Relaxed structures from a DFT study of interstitial H in amorphous Ga-Zn oxide (Ga:Zn = 1:5)

They can include metastable forms and reference structures, such as a clean host or a free molecule. Learned potentials proposed many of the starting structures, and made any amorphous part.

A periodic cell (Ga12HO78Zn60, charge +1), relaxed in r2SCAN:
151
Lattice="12.4306 0 0 0 12.4306 0 0 0 12.4306" pbc="T T T"
O 4.8 3.149 0.102
H 3.349 6.79 0.489
Zn 5.045 5.047 0.599
Ga 7.532 7.407 0.652
O 9.063 6.414 0.803
O 5.484 10.288 0.837
Zn 5.922 1.686 0.871
Zn 0.389 1.618 0.975
Zn 3.208 2.442 0.963
Ga 3.968 11.308 0.994
Zn 10.1 2.932 1.123
Zn 0.482 7.065 1.103
O 0.854 9 1.112
Zn 10.116 11.933 1.327
O 4.255 0.694 1.433
O 9.987 9.912 1.52
O 11.783 0.269 1.918
O 3.782 7.767 1.95
O 1.678 2.698 2.069
Zn 10.29 5.967 2.226
O 7.274 8.369 2.229
Zn 11.687 9.354 2.188
O 11.185 4.159 2.3
Zn 5.318 8.964 2.288
O 8.394 11.967 2.271
Zn 0.673 4.301 2.516
O 4.606 4.853 2.462
O 1.643 5.963 2.517
Zn 2.308 9.022 2.453
O 3.115 10.779 2.518
O 11.591 7.357 2.607
Zn 8.354 10.063 2.707
O 6.298 1.88 2.819
O 9.066 2.539 2.792
Ga 3.494 6.255 2.943
Zn 4.78 0.686 3.244
Ga 7.989 1.069 3.151
Zn 5.516 3.584 3.564
Ga 12.216 12.377 3.658
O 9.095 5.979 3.791
Zn 7.919 7.49 3.841
Zn 8.607 4.088 3.902
Zn 0.472 6.894 3.948
O 11.987 10.501 3.885
Zn 2.061 2.311 3.971
Zn 11.096 2.857 4.06
O 5.275 9.568 4.112
O 1.456 0.517 4.182
O 1.756 8.284 4.268
Zn 3.813 10.755 4.384
O 0.608 3.569 4.471
O 10.987 0.967 4.594
O 3.831 3.005 4.622
O 8.756 9.191 4.61
O 3.947 6.458 4.752
Zn 10.496 9.699 4.806
O 7.902 0.401 4.904
O 6.911 3.991 4.855
O 4.848 0.073 4.981
Zn 5.203 8.142 5.307
Zn 0.899 9.658 5.323
O 10.087 3.934 5.372
Zn 10.244 5.878 5.38
O 6.92 7.243 5.524
Zn 3.875 4.689 5.641
O 12.232 6.135 5.644
Zn 9.631 0.494 5.821
O 2.478 10.714 5.774
Zn 1.714 0.063 6.025
Ga 6.449 0.076 5.953
Ga 0.708 4.505 6.029
Zn 2.606 7.258 5.986
Zn 4.377 1.873 6.084
Zn 6.565 5.488 6.123
Zn 7.717 3.053 6.446
O 11.606 9.388 6.361
Zn 8.366 8.15 6.51
O 2.271 5.237 6.682
O 6.186 1.784 6.81
O 9.892 7.004 6.94
O 2.92 1.205 7.051
O 9.182 1.942 7.056
Zn 11.897 7.595 7.112
O 4.38 8.379 7.056
Zn 10.488 3.338 7.206
O 1.572 8.34 7.201
O 0.194 12.374 7.187
O 5.005 4.838 7.254
Zn 3.072 9.78 7.334
Zn 11.418 11.006 7.332
O 0.087 3.43 7.428
O 6.446 11.41 7.39
O 7.849 4.783 7.491
O 9.598 11.601 7.518
Zn 8.056 10.63 8.114
Zn 0.184 1.51 8.226
Zn 9.358 5.7 8.331
O 7.647 8.772 8.251
Zn 3.372 4.982 8.39
Zn 5.639 8.213 8.428
Zn 9.608 0.859 8.612
Ga 3.224 0.558 8.697
Zn 6.494 1.757 8.704
Zn 6.358 4.957 8.774
O 3.544 11.063 8.828
Zn 12.303 4.844 8.861
O 12.281 6.812 8.934
O 10.44 4.218 8.984
Zn 1.726 7.728 9.017
Zn 5.525 11.549 9.103
O 4.827 0.97 9.54
O 1.671 1.075 9.547
O 6.243 6.719 9.532
O 11.17 1.414 9.559
O 2.968 6.391 9.648
O 8.068 1.127 9.702
O 3.283 3.51 9.693
O 6.455 3.386 9.87
Zn 7.911 7.78 9.958
O 9.562 6.668 10.123
O 6.949 11.052 10.304
Ga 1.822 2.739 10.445
O 4.841 8.939 10.352
O 1.748 9.099 10.378
Ga 3.311 9.977 10.431
O 0.574 4.055 10.501
Ga 11.357 7.287 10.512
Zn 4.775 2.781 10.626
Zn 10.98 3.126 10.65
Zn 4.708 6.929 10.854
Zn 7.887 2.758 11.005
O 11.118 8.993 11.016
Zn 1.749 5.741 11.083
Zn 11.163 0.296 11.194
Ga 7.913 12.372 11.159
Zn 1.737 12.429 11.339
Zn 9.246 5.506 11.608
Zn 6.209 9.76 11.596
O 0.134 11.57 11.637
O 7.891 8.684 11.718
Zn 0.412 9.692 11.712
O 3.263 11.3 11.715
O 9.337 3.676 11.795
O 0.059 6.474 11.766
O 9.525 11.702 11.752
O 1.948 1.816 12.039
Zn 9.632 9.663 12.022
O 3.379 6.07 12.241
O 7.381 1.304 12.251
O 11.282 2.008 12.294
O 6.125 6.475 12.379

A periodic cell (Ga12HO78Zn60, charge +1), relaxed in HSE06:
151
Lattice="12.4306 0 0 0 12.4306 0 0 0 12.4306" pbc="T T T"
O 4.791 3.15 0.105
H 3.352 6.797 0.499
Zn 5.029 5.053 0.611
Ga 7.525 7.404 0.655
O 9.041 6.399 0.806
O 5.481 10.285 0.839
Zn 5.924 1.703 0.87
Zn 0.383 1.603 0.976
Zn 3.204 2.405 0.955
Ga 3.972 11.304 0.992
Zn 10.099 2.951 1.115
Zn 0.481 7.078 1.094
O 0.849 9.008 1.105
Zn 10.104 11.926 1.332
O 4.268 0.684 1.432
O 9.985 9.911 1.518
O 11.782 0.251 1.919
O 3.775 7.765 1.951
O 1.676 2.689 2.064
Zn 10.286 5.977 2.224
O 7.27 8.362 2.227
Zn 11.688 9.362 2.188
O 11.186 4.166 2.292
Zn 5.314 8.963 2.292
O 8.391 11.971 2.285
Zn 2.307 9.026 2.443
Zn 0.677 4.293 2.508
O 4.615 4.872 2.477
O 1.642 5.958 2.512
O 3.127 10.778 2.516
O 11.591 7.362 2.594
Zn 8.358 10.059 2.711
O 6.308 1.885 2.815
O 9.062 2.547 2.786
Ga 3.487 6.26 2.946
Zn 4.82 0.671 3.235
Ga 7.998 1.077 3.154
Zn 5.513 3.585 3.57
Ga 12.211 12.374 3.658
O 9.1 5.986 3.79
Zn 7.92 7.496 3.845
Zn 8.611 4.097 3.899
Zn 0.471 6.894 3.93
O 11.979 10.501 3.89
Zn 2.052 2.311 3.967
Zn 11.098 2.861 4.06
O 5.268 9.554 4.116
O 1.44 0.521 4.191
O 1.747 8.284 4.263
Zn 3.817 10.748 4.388
O 0.609 3.576 4.468
O 10.983 0.966 4.583
O 3.831 3.008 4.628
O 8.765 9.194 4.607
O 3.933 6.457 4.753
Zn 10.504 9.691 4.831
O 7.903 0.414 4.906
O 6.917 3.993 4.851
O 4.87 0.066 4.974
Zn 5.204 8.135 5.318
Zn 0.902 9.658 5.322
O 10.088 3.935 5.37
Zn 10.248 5.875 5.375
O 6.921 7.238 5.526
Zn 3.861 4.694 5.649
O 12.237 6.135 5.633
Zn 9.632 0.506 5.821
O 2.478 10.712 5.774
Zn 1.712 0.057 6.029
Ga 6.458 0.086 5.957
Ga 0.702 4.505 6.025
Zn 2.593 7.256 5.982
Zn 4.379 1.856 6.069
Zn 6.57 5.481 6.121
Zn 7.717 3.056 6.445
O 11.615 9.391 6.377
Zn 8.362 8.135 6.516
O 2.259 5.232 6.684
O 6.187 1.786 6.81
O 9.894 6.998 6.934
O 2.933 1.189 7.048
O 9.186 1.947 7.057
Zn 11.9 7.589 7.11
O 4.391 8.392 7.064
Zn 10.492 3.339 7.205
O 1.58 8.339 7.206
O 0.193 12.369 7.189
O 5 4.85 7.254
Zn 3.074 9.781 7.332
O 0.086 3.432 7.419
Zn 11.427 10.995 7.371
O 6.458 11.43 7.398
O 7.849 4.785 7.494
O 9.609 11.598 7.521
Zn 8.058 10.636 8.109
Zn 0.187 1.499 8.232
Zn 9.363 5.701 8.332
O 7.657 8.779 8.251
Zn 3.365 4.981 8.392
Zn 5.644 8.216 8.438
Zn 9.601 0.861 8.608
Ga 3.231 0.556 8.694
Zn 6.487 1.76 8.708
Zn 6.357 4.959 8.768
O 3.548 11.066 8.834
Zn 12.304 4.836 8.865
O 12.276 6.81 8.933
O 10.445 4.223 8.976
Zn 1.72 7.724 9.021
Zn 5.527 11.553 9.108
O 4.826 0.972 9.536
O 1.685 1.082 9.541
O 6.247 6.721 9.535
O 11.166 1.412 9.555
O 8.065 1.119 9.699
O 3.279 3.511 9.701
O 2.96 6.387 9.652
O 6.455 3.389 9.869
Zn 7.912 7.783 9.961
O 9.562 6.665 10.126
O 6.938 11.06 10.321
Ga 1.825 2.735 10.448
O 4.838 8.942 10.358
O 1.752 9.111 10.364
Ga 3.314 9.979 10.432
O 0.58 4.047 10.5
Ga 11.355 7.286 10.506
Zn 4.777 2.793 10.625
Zn 10.985 3.119 10.649
Zn 4.712 6.936 10.863
Zn 7.885 2.749 11
O 11.113 8.989 11.006
Zn 1.75 5.74 11.089
Zn 11.16 0.299 11.197
Ga 7.911 12.375 11.159
Zn 1.743 12.423 11.324
Zn 9.238 5.506 11.612
Zn 6.211 9.76 11.602
O 0.137 11.574 11.612
O 7.89 8.679 11.723
Zn 0.409 9.696 11.695
O 3.261 11.291 11.72
O 9.337 3.675 11.776
O 0.055 6.477 11.759
O 9.519 11.707 11.75
O 1.94 1.807 12.033
Zn 9.634 9.665 12.021
O 7.369 1.302 12.24
O 3.375 6.084 12.248
O 11.278 2.006 12.3
O 6.123 6.471 12.383

A periodic cell (Ga12HO78Zn60, charge +1), relaxed in r2SCAN:
151
Lattice="12.4306 0 0 0 12.4306 0 0 0 12.4306" pbc="T T T"
O 6.267 6.46 0.13
O 4.78 3.185 0.226
Zn 4.998 5.127 0.696
Ga 7.635 7.518 0.713
Zn 5.885 1.677 0.802
O 9.17 6.544 0.798
Zn 0.391 1.536 0.927
Zn 3.176 2.395 0.936
O 5.578 10.402 0.86
Ga 3.988 11.323 1.002
Zn 10.102 2.951 1.101
Zn 0.484 7.126 1.091
O 0.871 9.058 1.148
Zn 10.142 12.012 1.285
O 4.239 0.698 1.443
O 10.015 9.977 1.513
O 11.898 0.131 1.881
O 1.641 2.684 2.022
O 3.846 7.883 2.04
O 11.194 4.2 2.24
Zn 10.332 5.989 2.228
Zn 5.362 9.02 2.229
Zn 11.699 9.412 2.21
O 7.299 8.476 2.282
O 8.448 12.039 2.274
Zn 0.684 4.316 2.462
O 4.621 4.965 2.532
O 1.655 5.998 2.488
Zn 2.299 9.057 2.478
O 11.599 7.409 2.607
O 3.26 10.737 2.582
Zn 8.435 10.145 2.692
O 6.333 1.926 2.766
O 9.093 2.594 2.8
Ga 3.478 6.349 2.932
Zn 4.794 0.812 3.248
Ga 8.012 1.127 3.151
Zn 5.581 3.623 3.486
Ga 12.255 12.36 3.665
O 9.091 6.019 3.767
Zn 2.034 2.287 3.931
Zn 8.617 4.126 3.919
Zn 0.458 6.927 3.942
Zn 7.97 7.551 3.874
O 11.99 10.495 3.935
Zn 11.074 2.863 4.011
O 1.499 0.478 4.229
O 5.297 9.587 4.249
O 1.749 8.311 4.29
O 0.568 3.544 4.396
Zn 3.71 10.938 4.443
O 10.959 0.958 4.491
O 3.881 2.958 4.47
O 8.699 9.301 4.624
H 6.125 9.983 4.556
O 3.947 6.509 4.745
O 7.911 0.479 4.917
O 6.915 3.999 4.863
Zn 10.458 9.772 4.851
O 4.906 0.09 4.959
O 10.114 3.963 5.353
Zn 10.226 5.903 5.369
Zn 5.117 7.983 5.408
Zn 0.883 9.655 5.409
Zn 3.93 4.663 5.487
O 6.916 7.272 5.521
O 12.206 6.156 5.628
Zn 9.676 0.54 5.816
O 2.468 10.735 5.868
Ga 6.491 0.147 6.011
Zn 4.435 1.91 5.991
Ga 0.648 4.483 5.955
Zn 2.487 7.177 5.975
Zn 1.72 0.099 6.139
Zn 6.613 5.495 6.12
O 2.286 5.168 6.405
O 11.549 9.445 6.41
Zn 7.731 3.051 6.475
Zn 8.299 8.216 6.577
O 2.878 1.466 6.943
O 6.183 1.827 6.872
O 9.795 7.025 6.901
O 9.247 2.001 7.027
O 0.055 0.029 7.077
Zn 11.751 7.634 7.11
O 4.372 8.282 7.141
Zn 10.528 3.423 7.225
O 4.962 4.813 7.222
O 1.517 8.324 7.172
O 6.386 11.328 7.293
O 0.124 3.465 7.414
Zn 3.037 9.689 7.397
Zn 11.327 11.064 7.382
O 7.862 4.787 7.504
O 9.512 11.653 7.575
Zn 0.096 1.552 8.187
Zn 3.257 4.894 8.187
O 7.625 8.83 8.303
Zn 7.953 10.735 8.288
Zn 9.403 5.735 8.365
Zn 5.636 8.252 8.525
Zn 9.531 0.941 8.616
Ga 3.264 1.457 8.698
Zn 6.359 4.99 8.733
Zn 6.319 1.871 8.849
Zn 0.082 4.94 8.914
O 12.019 6.953 8.918
O 3.53 10.71 8.934
Zn 5.29 11.501 8.923
O 10.555 4.315 8.97
Zn 1.49 7.703 9.001
O 1.978 5.826 9.192
O 4.791 0.864 9.419
O 1.602 1.107 9.46
O 3.179 3.231 9.498
O 11.116 1.443 9.551
O 6.324 6.717 9.553
O 7.996 1.276 9.695
O 6.277 3.524 9.985
Zn 7.952 7.835 9.979
O 9.506 6.662 10.188
O 6.914 11.133 10.177
Ga 1.643 2.674 10.525
O 4.934 8.818 10.518
Ga 3.333 9.769 10.508
Zn 10.94 3.147 10.642
O 0.426 3.958 10.641
Ga 11.303 7.274 10.587
O 1.834 8.755 10.56
Zn 4.533 3.768 10.813
Ga 7.889 0.003 11.087
Zn 11.187 0.263 11.134
Zn 7.756 2.823 11.061
Zn 1.803 5.725 11.13
Zn 5.047 6.936 11.079
O 11.13 8.972 11.129
Zn 1.843 12.317 11.104
O 0.186 11.513 11.37
O 3.734 5.53 11.526
Zn 6.258 9.895 11.578
Zn 9.168 5.506 11.67
O 7.896 8.764 11.74
Zn 0.46 9.666 11.712
O 9.498 11.736 11.693
O 9.292 3.677 11.79
O 0.109 6.466 11.778
O 3.207 11.121 11.786
O 1.955 1.664 12.02
Zn 9.644 9.734 12.02
O 7.395 1.301 12.269
O 11.225 1.927 12.316

A periodic cell (Ga12HO78Zn60, charge +1), relaxed in HSE06:
151
Lattice="12.4306 0 0 0 12.4306 0 0 0 12.4306" pbc="T T T"
O 6.267 6.453 0.137
O 4.771 3.185 0.235
Zn 4.982 5.13 0.703
Ga 7.627 7.514 0.718
Zn 5.887 1.689 0.802
O 9.149 6.53 0.803
Zn 0.387 1.529 0.929
Zn 3.174 2.362 0.933
O 5.574 10.394 0.86
Ga 3.992 11.315 0.998
Zn 10.104 2.971 1.091
Zn 0.483 7.14 1.082
O 0.868 9.067 1.143
Zn 10.131 12.005 1.293
O 4.251 0.684 1.439
O 10.012 9.979 1.513
O 11.889 0.129 1.887
O 1.641 2.679 2.019
O 3.841 7.881 2.043
O 11.193 4.208 2.233
Zn 10.327 6 2.228
Zn 5.356 9.021 2.235
Zn 11.7 9.421 2.21
O 7.292 8.468 2.281
O 8.443 12.043 2.288
Zn 0.685 4.31 2.456
O 4.625 4.98 2.542
O 1.655 5.996 2.483
Zn 2.3 9.061 2.47
O 11.598 7.414 2.593
O 3.276 10.735 2.583
Zn 8.438 10.142 2.696
O 6.342 1.929 2.763
O 9.093 2.6 2.796
Ga 3.471 6.354 2.936
Zn 4.834 0.79 3.235
Ga 8.021 1.136 3.153
Zn 5.575 3.622 3.488
Ga 12.25 12.358 3.667
O 9.094 6.027 3.769
Zn 2.026 2.291 3.928
Zn 8.623 4.135 3.916
Zn 0.456 6.929 3.922
Zn 7.969 7.559 3.879
O 11.982 10.497 3.938
Zn 11.075 2.866 4.011
O 1.485 0.485 4.234
O 1.738 8.312 4.287
O 5.304 9.577 4.259
O 0.568 3.552 4.393
Zn 3.723 10.925 4.449
O 10.961 0.959 4.491
O 3.882 2.967 4.478
O 8.705 9.308 4.612
H 6.129 9.968 4.564
O 3.935 6.514 4.746
O 7.91 0.494 4.919
O 6.921 4.001 4.855
Zn 10.463 9.764 4.871
O 4.924 0.083 4.951
O 10.116 3.966 5.352
Zn 10.23 5.902 5.365
Zn 5.118 7.973 5.419
Zn 0.887 9.657 5.411
Zn 3.917 4.673 5.493
O 6.917 7.267 5.525
O 12.209 6.16 5.617
Zn 9.674 0.555 5.817
Ga 0.64 4.486 5.949
O 2.472 10.737 5.865
Ga 6.499 0.153 6.013
Zn 4.433 1.89 5.975
Zn 2.469 7.178 5.969
Zn 1.716 0.098 6.139
Zn 6.619 5.485 6.117
O 2.273 5.171 6.405
O 11.554 9.451 6.422
Zn 7.727 3.052 6.473
Zn 8.29 8.194 6.593
O 2.886 1.46 6.944
O 6.181 1.827 6.869
O 9.798 7.019 6.898
O 9.248 2.007 7.029
O 0.058 0.021 7.086
Zn 11.749 7.635 7.108
O 4.383 8.291 7.147
Zn 10.531 3.423 7.223
O 4.956 4.826 7.221
O 1.523 8.331 7.175
O 6.396 11.346 7.299
O 0.122 3.466 7.403
Zn 3.044 9.693 7.394
Zn 11.336 11.057 7.42
O 7.861 4.788 7.507
O 9.521 11.649 7.584
Zn 0.1 1.544 8.191
Zn 3.241 4.885 8.182
O 7.63 8.833 8.309
Zn 7.951 10.738 8.291
Zn 9.407 5.735 8.369
Zn 5.636 8.254 8.54
Zn 9.527 0.943 8.611
Ga 3.264 1.467 8.695
Zn 6.354 4.991 8.728
Zn 6.316 1.871 8.85
Zn 0.082 4.938 8.916
O 12.014 6.957 8.916
O 3.546 10.697 8.94
Zn 5.292 11.511 8.928
O 10.563 4.319 8.962
Zn 1.483 7.7 8.998
O 1.972 5.827 9.189
O 4.785 0.871 9.41
O 1.611 1.114 9.459
O 11.113 1.445 9.546
O 3.179 3.23 9.504
O 6.327 6.716 9.555
O 7.994 1.266 9.692
O 6.277 3.526 9.982
Zn 7.952 7.833 9.986
O 9.509 6.662 10.192
O 6.912 11.136 10.189
Ga 1.648 2.669 10.526
O 1.836 8.764 10.548
O 4.93 8.812 10.529
Ga 3.337 9.765 10.511
Zn 10.947 3.144 10.639
O 0.438 3.954 10.641
Ga 11.303 7.278 10.581
Zn 4.538 3.761 10.821
Ga 7.89 0.003 11.086
Zn 11.185 0.269 11.135
Zn 7.759 2.814 11.052
Zn 1.801 5.717 11.121
Zn 5.057 6.928 11.086
O 11.124 8.971 11.119
Zn 1.845 12.313 11.102
O 0.186 11.516 11.349
O 3.736 5.524 11.525
Zn 6.259 9.887 11.58
Zn 9.16 5.508 11.674
O 7.896 8.757 11.747
Zn 0.457 9.669 11.696
O 9.495 11.74 11.691
O 9.292 3.68 11.774
O 0.106 6.471 11.77
O 3.207 11.113 11.787
O 1.951 1.659 12.016
Zn 9.645 9.735 12.021
O 7.381 1.298 12.254
O 11.226 1.929 12.319

A periodic cell (Ga12HO78Zn60, charge +1), relaxed in r2SCAN:
151
Lattice="12.4306 0 0 0 12.4306 0 0 0 12.4306" pbc="T T T"
O 4.706 3.175 0.218
O 10.919 1.486 0.315
H 0.146 11.612 0.259
Zn 5.144 5.115 0.664
O 9.358 6.612 0.71
Ga 7.792 7.556 0.708
Zn 5.803 1.626 0.752
O 5.51 10.379 0.836
Zn 3.105 2.368 0.926
Ga 3.904 11.255 1.004
Zn 0.312 1.547 1.072
Zn 9.976 2.996 1.09
Zn 0.498 7.066 1.18
O 0.903 9.011 1.187
O 4.155 0.657 1.365
Zn 10.241 12.188 1.383
O 10.088 10.083 1.501
O 12.22 12.247 1.845
O 3.889 7.866 1.966
O 1.598 2.686 2.055
O 11.189 4.157 2.209
Zn 10.356 5.982 2.218
O 7.357 8.491 2.23
Zn 11.729 9.426 2.235
Zn 5.387 9.088 2.339
O 8.509 12.077 2.266
Zn 0.68 4.345 2.496
O 4.738 5.008 2.486
O 1.699 5.989 2.534
Zn 2.366 9.034 2.518
O 3.149 10.801 2.601
O 6.222 1.853 2.724
O 11.621 7.401 2.675
Zn 8.484 10.181 2.705
O 8.969 2.634 2.775
Ga 3.557 6.358 2.924
Ga 7.926 1.137 3.113
Zn 4.691 0.673 3.186
Zn 5.525 3.566 3.47
O 9.061 6.022 3.71
Ga 12.371 12.286 3.677
Zn 8.546 4.149 3.914
Zn 7.931 7.564 3.853
Zn 2.021 2.335 3.985
Zn 11.069 2.869 3.955
Zn 0.503 6.935 4.008
O 12.062 10.445 4.005
O 5.311 9.637 4.179
O 1.524 0.53 4.304
O 10.965 0.922 4.302
O 1.808 8.3 4.321
O 0.547 3.586 4.422
O 3.838 3.023 4.5
Zn 3.813 10.785 4.487
O 8.777 9.262 4.601
O 4.028 6.505 4.734
O 7.859 0.5 4.886
O 6.855 3.97 4.856
Zn 10.528 9.697 4.865
O 4.823 0.14 4.956
O 10.099 3.971 5.271
Zn 10.197 5.917 5.316
Zn 5.201 8.162 5.318
Zn 3.924 4.699 5.521
O 6.926 7.261 5.515
Zn 0.936 9.614 5.485
Zn 9.671 0.567 5.671
O 12.166 6.165 5.66
Ga 6.426 0.098 5.95
O 2.499 10.747 5.901
Zn 4.384 1.903 5.982
Ga 0.644 4.514 5.99
Zn 2.632 7.224 5.98
Zn 6.58 5.493 6.087
Zn 1.743 0.089 6.189
Zn 7.687 2.994 6.446
O 2.272 5.221 6.44
Zn 8.307 8.277 6.495
O 11.57 9.406 6.469
O 6.145 1.793 6.858
O 9.275 1.984 6.94
O 9.739 7.007 6.873
O 2.833 1.515 6.996
O 0.028 0.049 7.085
Zn 10.515 3.449 7.114
Zn 11.654 7.585 7.146
O 4.413 8.259 7.099
O 1.581 8.336 7.169
O 4.906 4.796 7.282
Zn 11.29 11.073 7.327
O 6.31 11.347 7.299
O 0.118 3.464 7.434
Zn 3.107 9.687 7.401
O 7.812 4.735 7.457
O 9.476 11.651 7.499
Zn 0.042 1.573 8.195
Zn 3.202 4.9 8.221
Zn 7.905 10.768 8.23
Zn 9.29 5.753 8.338
O 7.672 8.857 8.258
Zn 5.719 8.204 8.437
Zn 9.476 0.919 8.534
Zn 6.333 4.949 8.706
Ga 3.185 1.488 8.754
Zn 6.241 1.857 8.818
O 10.474 4.339 8.827
Zn 1.437 7.652 8.92
Zn 5.22 11.51 8.928
Zn 0.055 4.926 8.989
O 11.982 6.931 8.959
O 3.485 10.65 9.005
O 1.942 5.788 9.289
O 4.713 0.871 9.456
O 1.527 1.045 9.52
O 6.464 6.712 9.47
O 7.949 1.281 9.633
O 11.034 1.414 9.588
O 3.035 3.224 9.597
Zn 8.059 7.905 9.928
O 6.202 3.511 9.989
O 6.825 11.119 10.136
O 9.477 6.587 10.225
Zn 10.677 3.208 10.429
O 5.006 8.761 10.532
Ga 3.387 9.648 10.541
Ga 1.479 2.67 10.575
O 0.12 3.789 10.619
O 1.937 8.519 10.619
Ga 11.257 7.177 10.664
Zn 4.455 3.786 10.818
Zn 7.672 2.771 11.045
Ga 7.836 12.405 11.004
Zn 5.318 6.899 11.052
O 11.177 8.93 11.119
Zn 1.87 12.317 11.114
Zn 11.043 0.28 11.152
Zn 2.062 6.25 11.182
O 3.902 5.649 11.532
O 9.443 11.645 11.452
Zn 6.28 9.899 11.595
O 9.241 3.656 11.738
Zn 8.753 5.492 11.703
O 7.939 8.789 11.716
Zn 0.529 9.415 11.739
O 0.147 11.476 11.702
O 0.211 6.501 11.807
O 3.06 10.992 11.805
Zn 9.707 9.772 12.024
O 1.787 1.639 12.067
O 7.319 1.24 12.219
O 6.684 6.205 12.41

A periodic cell (Ga12HO78Zn60, charge +1), relaxed in HSE06:
151
Lattice="12.4306 0 0 0 12.4306 0 0 0 12.4306" pbc="T T T"
O 4.702 3.174 0.223
O 10.916 1.468 0.336
H 0.139 11.615 0.261
Zn 5.129 5.119 0.671
O 9.34 6.606 0.716
Ga 7.782 7.552 0.707
Zn 5.806 1.634 0.751
O 5.506 10.373 0.835
Zn 3.107 2.343 0.925
Ga 3.909 11.25 0.999
Zn 0.319 1.531 1.076
Zn 9.978 2.995 1.082
Zn 0.498 7.078 1.176
O 0.902 9.017 1.184
O 4.167 0.646 1.362
Zn 10.251 12.19 1.417
O 10.089 10.095 1.495
O 12.232 12.24 1.858
O 3.882 7.859 1.969
O 1.603 2.676 2.057
O 11.19 4.159 2.199
Zn 10.354 5.988 2.218
O 7.356 8.485 2.226
Zn 11.732 9.437 2.234
Zn 5.381 9.084 2.34
O 8.512 12.082 2.283
Zn 0.685 4.333 2.487
O 4.727 5.008 2.491
O 1.694 5.985 2.525
Zn 2.369 9.036 2.514
O 3.164 10.799 2.597
O 6.229 1.855 2.72
O 11.62 7.407 2.663
Zn 8.487 10.177 2.702
O 8.965 2.64 2.767
Ga 3.548 6.357 2.926
Ga 7.931 1.145 3.115
Zn 4.726 0.657 3.176
Zn 5.52 3.566 3.475
O 9.066 6.027 3.71
Ga 12.373 12.284 3.687
Zn 8.551 4.155 3.908
Zn 7.937 7.572 3.853
Zn 2.016 2.336 3.987
Zn 11.073 2.877 3.953
Zn 0.5 6.936 3.991
O 12.055 10.448 4.01
O 5.304 9.62 4.181
O 1.513 0.536 4.319
O 10.969 0.925 4.3
O 1.8 8.297 4.32
O 0.548 3.593 4.418
O 3.839 3.022 4.509
Zn 3.819 10.779 4.491
O 8.787 9.264 4.595
O 4.015 6.5 4.731
O 6.862 3.974 4.848
O 4.843 0.132 4.949
O 7.86 0.516 4.888
Zn 10.536 9.689 4.887
O 10.099 3.971 5.27
Zn 10.199 5.914 5.314
Zn 5.202 8.148 5.323
Zn 3.911 4.701 5.525
O 6.93 7.255 5.511
Zn 0.942 9.613 5.488
O 12.167 6.165 5.65
Zn 9.67 0.586 5.669
O 2.502 10.747 5.902
Ga 6.434 0.107 5.954
Zn 4.38 1.88 5.973
Ga 0.637 4.516 5.985
Zn 2.624 7.223 5.979
Zn 6.586 5.487 6.084
Zn 1.739 0.084 6.199
Zn 7.684 2.997 6.445
O 2.259 5.22 6.439
Zn 8.301 8.264 6.5
O 11.577 9.411 6.482
O 6.143 1.796 6.855
O 9.276 1.988 6.945
O 9.742 7.006 6.867
O 2.839 1.509 7.003
O 0.03 0.036 7.104
Zn 10.516 3.449 7.112
Zn 11.654 7.584 7.142
O 4.418 8.261 7.102
O 1.586 8.339 7.174
O 4.901 4.808 7.279
O 6.32 11.366 7.304
O 0.114 3.463 7.422
Zn 3.109 9.685 7.398
Zn 11.294 11.063 7.37
O 7.811 4.737 7.46
O 9.483 11.644 7.515
Zn 0.043 1.565 8.203
Zn 3.189 4.892 8.212
Zn 7.901 10.765 8.237
Zn 9.294 5.757 8.336
O 7.672 8.855 8.258
Zn 5.716 8.206 8.447
Zn 9.474 0.917 8.533
Zn 6.328 4.952 8.701
Ga 3.183 1.496 8.755
Zn 6.236 1.859 8.817
O 10.483 4.35 8.817
Zn 1.43 7.656 8.922
Zn 5.219 11.518 8.929
Zn 0.057 4.928 8.988
O 11.981 6.938 8.956
O 3.496 10.64 9.005
O 1.94 5.793 9.283
O 4.707 0.878 9.448
O 1.534 1.052 9.526
O 6.459 6.711 9.473
O 7.943 1.276 9.625
O 11.03 1.417 9.591
O 3.034 3.225 9.602
Zn 8.052 7.902 9.935
O 6.202 3.515 9.983
O 6.812 11.121 10.143
O 9.483 6.594 10.225
Zn 10.685 3.218 10.413
O 4.998 8.756 10.541
Ga 3.388 9.651 10.541
Ga 1.483 2.67 10.575
O 0.129 3.788 10.617
O 1.936 8.533 10.612
Ga 11.261 7.19 10.655
Zn 4.462 3.78 10.824
Zn 7.675 2.761 11.034
Ga 7.829 12.404 10.993
Zn 5.32 6.896 11.059
O 11.177 8.936 11.113
Zn 1.865 12.319 11.122
Zn 11.028 0.285 11.16
Zn 2.061 6.246 11.171
O 9.434 11.639 11.405
O 3.901 5.643 11.53
Zn 6.278 9.892 11.595
O 9.242 3.654 11.724
Zn 8.779 5.494 11.703
O 7.937 8.785 11.72
Zn 0.528 9.418 11.736
O 0.146 11.485 11.709
O 0.208 6.511 11.8
O 3.065 10.994 11.802
Zn 9.705 9.783 12.018
O 1.784 1.644 12.064
O 7.307 1.235 12.202
O 6.67 6.212 12.422
